Relaxed structures from a DFT study of gaseous In(OiPr)3; name: triisopropoxoindium

They can include metastable forms and fragments. An ion may have rearranged or come apart. Learned potentials proposed many of the starting structures.

The neutral form of In(OiPr)3 (9 C, 21 H, 1 In and 3 O atoms, singlet), relaxed in ωB97X-D3(BJ):
34
pbc="F F F"
In -0.002 -0.001 0.003
C 1.307 -3.006 -0.655
C 0.281 -2.423 -1.622
C 0.944 -1.645 -2.756
O -0.664 -1.611 -0.933
H 1.986 -3.709 -1.163
H 1.928 -2.2 -0.222
H 0.8 -3.543 0.162
H -0.306 -3.253 -2.058
H 1.56 -0.823 -2.349
H 1.607 -2.292 -3.353
H 0.18 -1.221 -3.426
C 1.721 2.866 0.025
C 2.359 1.619 0.632
C 2.093 1.514 2.132
O 1.922 0.444 -0.045
H 0.629 2.861 0.197
H 1.912 2.904 -1.058
H 2.123 3.785 0.481
H 3.451 1.665 0.468
H 1.006 1.492 2.328
H 2.548 0.597 2.537
H 2.511 2.377 2.675
C -3.218 0.822 -0.421
C -2.64 0.802 0.992
C -2.846 -0.549 1.673
O -1.263 1.162 0.983
H -4.304 0.635 -0.415
H -2.749 0.034 -1.038
H -3.037 1.8 -0.893
H -3.146 1.581 1.592
H -3.916 -0.793 1.767
H -2.402 -0.54 2.681
H -2.373 -1.353 1.081

The cation of In(OiPr)3 (9 C, 21 H, 1 In and 3 O atoms, charge +1, doublet), relaxed in ωB97X-D3(BJ):
34
pbc="F F F"
In -0.152 -0.497 0.144
C 2.092 -2.394 -2.411
C 0.531 -2.306 -2.278
C -0.052 -1.041 -2.889
O 0.311 -2.4 -0.921
H 2.309 -2.375 -3.49
H 2.555 -1.529 -1.916
H 2.465 -3.329 -1.975
H 0.138 -3.234 -2.738
H 0.47 -0.145 -2.503
H 0.082 -1.033 -3.981
H -1.134 -0.976 -2.688
C 1.441 2.347 1.06
C 2.131 0.992 1.075
C 1.967 0.257 2.397
O 1.648 0.17 -0.005
H 0.362 2.237 1.283
H 1.547 2.828 0.077
H 1.861 3.018 1.824
H 3.205 1.123 0.861
H 0.889 0.104 2.623
H 2.463 -0.724 2.367
H 2.38 0.83 3.241
C -2.525 0.533 2.253
C -2.864 0.199 0.81
C -2.757 1.4 -0.119
O -2.025 -0.87 0.333
H -3.213 1.288 2.664
H -1.503 0.956 2.324
H -2.578 -0.366 2.885
H -3.885 -0.215 0.758
H -3.435 2.212 0.184
H -2.995 1.118 -1.155
H -1.73 1.82 -0.093

The anion of In(OiPr)3 (9 C, 21 H, 1 In and 3 O atoms, charge -1, doublet), relaxed in ωB97X-D3(BJ):
34
pbc="F F F"
In 0.21 -0.772 1.191
C 1.523 -3.007 -0.941
C 0.223 -2.355 -1.431
C 0.527 -1.23 -2.43
O -0.574 -1.896 -0.378
H 2.091 -3.456 -1.777
H 2.164 -2.251 -0.457
H 1.294 -3.798 -0.209
H -0.355 -3.14 -1.973
H 1.117 -0.447 -1.927
H 1.098 -1.602 -3.301
H -0.412 -0.783 -2.793
C 1.465 2.343 -0.282
C 2.271 1.431 0.653
C 2.079 1.857 2.115
O 1.956 0.085 0.443
H 0.393 2.246 -0.05
H 1.625 2.043 -1.331
H 1.761 3.403 -0.172
H 3.35 1.567 0.409
H 1.011 1.807 2.385
H 2.644 1.183 2.78
H 2.43 2.892 2.285
C -2.563 0.95 -0.475
C -2.446 0.75 1.042
C -3.13 -0.557 1.467
O -1.114 0.815 1.461
H -3.618 0.971 -0.803
H -2.046 0.126 -0.992
H -2.087 1.901 -0.767
H -2.995 1.585 1.536
H -4.207 -0.55 1.218
H -3.022 -0.702 2.554
H -2.663 -1.412 0.948
